Relaxed structures: Fm-3m RbH(100) on F-43m ZnTe(110)

3 cells of RbH(100) on 2 of ZnTe(110), with [011] along [1-10]; the film is strained by +2.1% and −3.8% in the plane and +0.2% along its normal. The learned potential PET-MAD placed the film on the substrate, for up to three pairs of terminations. DFT then relaxed up to 6 Å on each side of the interface, with the rest of the substrate held and the rest of the film rigid, and the same atoms of each slab alone.

The interface (21 H, 21 Rb, 18 Te and 18 Zn atoms), relaxed in r2SCAN+rVV10:
78
Lattice="4.303 0 0 0 12.1707 0 0 0 53.76" pbc="T T F"
Te 2.148 4.4 7.418
Te 2.148 10.485 7.418
Zn 4.298 5.62 8.146
Zn 4.298 11.705 8.146
Zn 2.15 3.059 9.679
Zn 2.15 9.144 9.679
Te 4.3 1.528 9.784
Te 4.3 7.613 9.784
Te 2.152 4.547 11.887
Zn 0.001 6.075 11.931
Te 2.152 10.633 11.887
Zn 0.001 12.16 11.931
Te 0 1.521 14.053
Zn 2.151 3.043 14.053
Te 0 7.607 14.053
Zn 2.151 9.128 14.053
Zn 0 0 16.205
Te 2.151 4.564 16.205
Zn 0 6.085 16.205
Te 2.151 10.649 16.205
Te 0 1.521 18.356
Zn 2.151 3.043 18.356
Te 0 7.607 18.356
Zn 2.151 9.128 18.356
Te 2.151 4.542 20.529
Zn 4.302 6.071 20.49
Te 2.15 10.638 20.525
Zn 4.302 12.165 20.493
Te 4.3 7.624 22.636
Te 4.3 1.516 22.653
Zn 2.149 3.057 22.738
Zn 2.149 9.156 22.728
Zn 4.302 5.677 24.328
Zn 4.302 11.716 24.323
Te 2.151 4.441 24.962
Te 2.15 10.47 25.005
Rb 2.141 7.725 28.234
H 4.29 5.683 28.319
H 4.288 1.567 28.491
Rb 2.134 3.586 28.489
H 4.291 9.716 28.495
Rb 2.137 11.734 28.512
Rb 4.302 5.671 31.349
Rb 4.3 1.578 31.446
H 2.149 3.618 31.422
H 2.15 7.656 31.354
Rb 4.301 9.674 31.392
H 2.149 11.729 31.445
H 0.004 1.578 34.373
Rb 2.156 3.606 34.373
H 0.004 5.635 34.373
Rb 2.156 7.663 34.373
H 0.004 9.692 34.373
Rb 2.156 11.72 34.373
Rb 0.004 1.578 37.36
H 2.156 3.606 37.36
Rb 0.004 5.635 37.36
H 2.156 7.663 37.36
Rb 0.004 9.692 37.36
H 2.156 11.72 37.36
H 0.004 1.578 40.346
Rb 2.156 3.606 40.346
H 0.004 5.635 40.346
Rb 2.156 7.663 40.346
H 0.004 9.692 40.346
Rb 2.156 11.72 40.346
Rb 0.014 1.586 43.33
H 2.154 3.61 43.343
Rb 0.014 5.643 43.33
H 2.154 7.667 43.343
Rb 0.014 9.7 43.33
H 2.154 11.724 43.343
H 4.301 1.575 46.24
H 4.301 5.632 46.24
H 4.301 9.688 46.24
Rb 2.155 3.605 46.317
Rb 2.155 7.662 46.317
Rb 2.155 11.719 46.317

The strained slab of Fm-3m RbH(100) alone (21 H and 21 Rb atoms), relaxed in r2SCAN+rVV10:
42
Lattice="4.303 0 0 0 12.1707 0 0 0 32" pbc="T T F"
Rb 2.182 3.505 7.039
Rb 2.182 7.562 7.039
Rb 2.182 11.619 7.039
H 0.028 1.476 7.134
H 0.028 5.533 7.134
H 0.028 9.59 7.134
Rb 0.031 1.477 10.035
H 2.181 3.505 10.023
Rb 0.031 5.534 10.035
H 2.181 7.562 10.023
Rb 0.031 9.591 10.035
H 2.181 11.619 10.023
H 0.032 1.476 13.017
Rb 2.183 3.505 13.017
H 0.032 5.533 13.017
Rb 2.183 7.562 13.017
H 0.032 9.59 13.017
Rb 2.183 11.619 13.017
Rb 0.032 1.476 16.004
H 2.183 3.505 16.004
Rb 0.032 5.533 16.004
H 2.183 7.562 16.004
Rb 0.032 9.59 16.004
H 2.183 11.619 16.004
H 0.032 1.476 18.99
Rb 2.183 3.505 18.99
H 0.032 5.533 18.99
Rb 2.183 7.562 18.99
H 0.032 9.59 18.99
Rb 2.183 11.619 18.99
Rb 0.042 1.485 21.974
H 2.182 3.508 21.987
Rb 0.042 5.542 21.974
H 2.182 7.565 21.987
Rb 0.042 9.599 21.974
H 2.182 11.622 21.987
H 0.026 1.473 24.884
H 0.026 5.53 24.884
H 0.026 9.587 24.884
Rb 2.182 3.504 24.961
Rb 2.182 7.561 24.961
Rb 2.182 11.617 24.961
